Relaxed structures: AlP0.75Sb0.25/GaAs0.1875P0.8125 on AlAs0.0625P0.9375(110)

Each layer is strained to the substrate's lattice, and an alloy is one quasirandom cell.

A superlattice of the two layers (Al32As6Ga32P50Sb8), relaxed in r2SCAN:
128
Lattice="7.7442 0 0 0 10.952 0 0 0 31.7339" pbc="T T T"
P 5.807 4.097 1.005
Al 0.004 5.458 1.026
Al 3.868 5.465 1.046
P 1.936 9.559 1
Al 0.008 10.906 1.038
Al 3.864 10.904 0.984
P 1.937 4.096 1.07
P 5.807 9.555 1.057
Al 5.813 2.588 2.82
P 3.842 1.314 2.892
P 0.024 6.89 2.907
P 0.027 1.305 2.971
Al 1.928 2.703 2.986
P 3.847 6.887 2.954
Al 5.818 8.216 3.025
Al 1.926 8.264 2.977
Al 0.135 5.541 4.802
Al 3.719 5.497 4.844
Al 3.877 10.911 4.811
P 1.909 9.631 4.943
Al 7.742 0.074 4.998
P 1.902 4.036 4.951
Sb 5.822 4.036 4.951
P 5.837 9.624 4.953
Sb 3.855 1.313 7.036
Al 1.807 2.87 7.048
Sb 0.017 6.853 7.039
Al 5.803 8.495 7.04
P 0.037 1.318 7.078
Sb 3.854 6.846 7.051
Al 1.941 8.527 7.053
Al 5.957 2.766 7.211
Al 0.021 0.025 9.1
P 1.915 4.056 9.127
P 1.91 9.602 9.147
P 5.834 9.607 9.141
P 5.829 4.069 9.172
Al 0.01 5.423 9.223
Al 3.861 5.394 9.211
Al 3.855 10.87 9.218
Al 5.816 2.586 10.994
P 0.025 1.315 11.069
P 3.842 1.332 11.071
Al 1.92 2.696 11.066
P 0.02 6.881 11.057
P 3.85 6.876 11.065
Al 1.917 8.242 11.08
Al 5.826 8.208 11.084
P 1.903 4.045 13.022
Al 3.723 5.505 12.974
Al 0.133 5.551 12.962
P 5.835 9.609 13.021
Al 3.875 10.889 12.956
Al 7.739 0.052 13.077
Sb 5.823 4.043 13.126
P 1.907 9.611 13.055
Al 1.804 2.828 15.085
Al 5.795 8.523 15.135
P 0.025 1.296 15.155
Sb 3.86 1.295 15.18
Sb 0.017 6.895 15.186
Sb 3.856 6.875 15.169
Al 1.951 8.558 15.201
Al 5.955 2.747 15.375
Ga 0.016 0.026 17.192
As 1.929 4.051 17.209
P 5.812 9.635 17.234
P 5.815 4.072 17.32
Ga 3.907 5.447 17.322
Ga 7.709 5.435 17.33
P 1.936 9.631 17.298
Ga 3.863 10.936 17.401
As 7.734 1.36 19.217
Ga 1.973 2.724 19.247
P 3.882 6.844 19.221
Ga 1.969 8.225 19.201
Ga 5.778 8.25 19.175
P 3.883 1.37 19.29
Ga 5.772 2.764 19.269
As 7.737 6.845 19.267
P 5.791 9.562 21.146
P 1.953 4.106 21.159
P 5.793 4.11 21.197
Ga 7.743 5.432 21.232
Ga 3.875 5.491 21.175
P 1.954 9.563 21.16
Ga 3.879 10.937 21.193
Ga 7.738 10.884 21.179
Ga 1.945 2.683 23.045
P 3.879 1.346 23.105
P 7.737 1.343 23.073
Ga 5.798 2.717 23.101
P 3.877 6.85 23.098
P 7.739 6.852 23.107
Ga 1.945 8.199 23.093
Ga 5.799 8.206 23.081
As 1.948 4.091 25.027
P 5.793 4.096 25.021
Ga 3.912 5.513 25.031
Ga 7.701 5.467 25.002
P 1.95 9.575 25.015
P 5.795 9.576 25.016
Ga 0.002 10.908 24.986
Ga 3.871 10.95 25.032
P 3.881 1.344 26.979
As 7.735 1.337 26.986
Ga 1.976 2.719 27.03
Ga 5.767 2.756 26.963
As 7.739 6.848 26.986
P 3.88 6.854 26.978
Ga 1.977 8.244 26.966
Ga 5.77 8.258 26.984
P 1.952 4.094 28.942
P 5.793 4.098 28.895
Ga 7.743 5.423 28.947
Ga 3.875 5.477 28.909
P 1.952 9.572 28.919
P 5.793 9.571 28.944
Ga 3.876 10.95 28.92
Ga 7.741 10.9 28.976
P 3.876 1.364 30.834
Ga 5.802 2.73 30.809
P 3.874 6.819 30.845
P 7.743 6.821 30.839
Ga 1.942 8.172 30.821
P 7.741 1.364 30.869
Ga 1.943 2.721 30.863
Ga 5.803 8.18 30.853
